Relaxed structures from a DFT study of atomic O adsorbed on α-cristobalite SiO2(101) with 2.4 OSiMe3 and 2.4 OH per nm²

They can include metastable forms and reference structures, such as a clean host or a free molecule. Learned potentials proposed many of the starting structures, and made any amorphous part.

A slab (C12H48O64Si36), relaxed in r2SCAN+rVV10 with the first 40 atoms held:
160
Lattice="12.8567 0 0 -2.0524 12.6918 0 0 0 29" pbc="T T F"
H 7.08 2.814 5
H 3.353 5.987 5
H -0.375 9.16 5
H 8.755 12.333 5
H 1.73 0.184 5.474
H 10.859 3.357 5.474
H 7.132 6.53 5.474
H 3.405 9.703 5.474
O 5.86 1.102 6.332
O 2.133 4.275 6.332
O 11.262 7.448 6.332
O 7.535 10.621 6.332
Si 6.589 2.542 6.355
Si 2.862 5.715 6.355
Si -0.866 8.888 6.355
Si 8.264 12.061 6.355
Si 2.254 0.294 6.843
O 9.267 0.518 6.773
Si 11.383 3.467 6.843
O 5.539 3.691 6.773
Si 7.656 6.64 6.843
O 1.812 6.864 6.773
Si 3.929 9.813 6.843
O 10.941 10.037 6.773
O 0 2.816 6.898
O 9.129 5.989 6.898
O 5.402 9.162 6.898
O 1.675 12.335 6.898
Si 5.232 0.017 7.345
O 2.383 1.84 7.29
Si 1.505 3.19 7.345
O 11.512 5.013 7.29
Si 10.634 6.363 7.345
O 7.785 8.186 7.29
Si 6.907 9.536 7.345
O 4.058 11.358 7.29
O 7.806 2.577 7.414
O 4.078 5.75 7.414
O 0.351 8.923 7.414
O 9.48 12.096 7.414
Si 9.103 1.722 7.835
Si 5.376 4.891 7.847
Si 1.649 8.069 7.839
O 10.41 2.671 7.866
O 6.681 5.844 7.866
O 2.957 9.016 7.865
Si 10.778 11.235 7.854
O -0.774 12.19 7.865
O 5.282 0.633 8.837
O 10.676 7 8.828
O 6.94 10.15 8.846
O 1.518 3.801 8.851
O 8.881 1.122 9.31
O 5.18 4.294 9.334
O 1.43 7.486 9.323
O 10.587 10.639 9.344
O 9.614 5.063 10.217
O 2.122 11.403 10.235
Si 4.842 0.182 10.322
O 0.491 1.883 10.302
Si 10.252 6.547 10.317
O 5.883 8.22 10.256
Si 6.513 9.706 10.34
Si 1.125 3.368 10.36
O 11.096 0.575 10.651
O 7.376 3.766 10.726
O 3.636 6.937 10.666
Si 9.598 1.159 10.752
Si 5.864 4.321 10.798
Si 2.139 7.525 10.771
O -0.109 10.096 10.787
Si -1.619 10.666 10.828
O 3.736 1.212 10.888
O 9.14 7.559 10.902
O 5.402 10.716 10.938
O 0.024 4.371 10.996
O 6.113 0.225 11.313
Si 12.55 0.88 11.294
O 9.684 2.668 11.334
O 2.421 3.427 11.321
Si 8.875 4.064 11.257
O 11.539 6.595 11.285
Si 5.106 7.224 11.271
O 7.775 9.751 11.342
Si 1.391 10.422 11.301
O 5.912 5.83 11.389
O 2.209 9.027 11.375
O -1.554 12.178 11.407
O 8.728 0.236 11.738
Si 3.643 2.508 11.849
O 5.005 3.378 11.782
O 1.285 6.589 11.757
O 10.348 9.742 11.807
Si 5.32 12.055 11.848
Si -0.081 5.734 11.867
Si 9.003 8.848 11.877
O 12.447 1.483 12.796
O 8.91 4.674 12.758
O 5.049 7.832 12.774
O 1.43 11.062 12.792
H 12.068 2.36 12.908
H 8.463 5.51 12.92
H 4.669 8.707 12.9
H 1.076 11.948 12.918
O 3.394 1.996 13.351
O -0.303 5.416 13.428
O 8.734 8.332 13.368
H 0.03 8.504 13.423
O 5.145 11.674 13.399
H 7.66 2.114 13.662
H 11.2 8.221 13.85
H 5.97 1.71 13.967
H 3.921 4.946 14.209
C -0.635 8.155 14.218
H 9.88 0.336 14.327
C 6.976 1.659 14.385
H 0.948 3.636 14.401
H 6.9 6.028 14.433
H 6.397 9.852 14.355
H 2.287 6.818 14.488
H 5.275 3.947 14.736
Si -0.143 6.44 14.743
Si 5.436 12.6 14.762
Si 3.188 2.657 14.868
C 4.233 4.199 14.944
Si 8.111 8.127 14.89
H -0.53 8.86 15.047
H 0.838 2 15.05
C 1.375 2.948 15.132
H 8.515 5.635 15.062
C 7.681 6.333 15.138
H 5.68 8.454 15.148
C 6.552 9.11 15.137
C 7.256 12.615 15.162
H 7.005 2.28 15.285
C 1.626 6.528 15.308
H 7.66 11.629 15.391
H 1.99 5.589 15.722
H 10.592 5.673 15.768
H 3.377 11.733 15.793
H 4.193 4.671 15.929
H 9.677 9.739 15.917
H 3.299 0.439 15.953
H 9.489 0.566 16.029
H 4.836 1.29 16.132
C 3.755 1.416 16.129
H 1.192 3.355 16.13
C 11.64 5.704 16.071
H 7.252 6.219 16.138
H 1.714 7.293 16.085
H 10.279 8.096 16.133
C 9.379 8.708 16.124
H 6.597 9.632 16.094
C 4.417 11.827 16.111
H 11.955 4.678 16.273
H 4.78 10.827 16.348
H 11.707 6.266 17.005
H 4.436 12.42 17.029
H 3.454 1.743 17.127
H 8.947 8.682 17.128
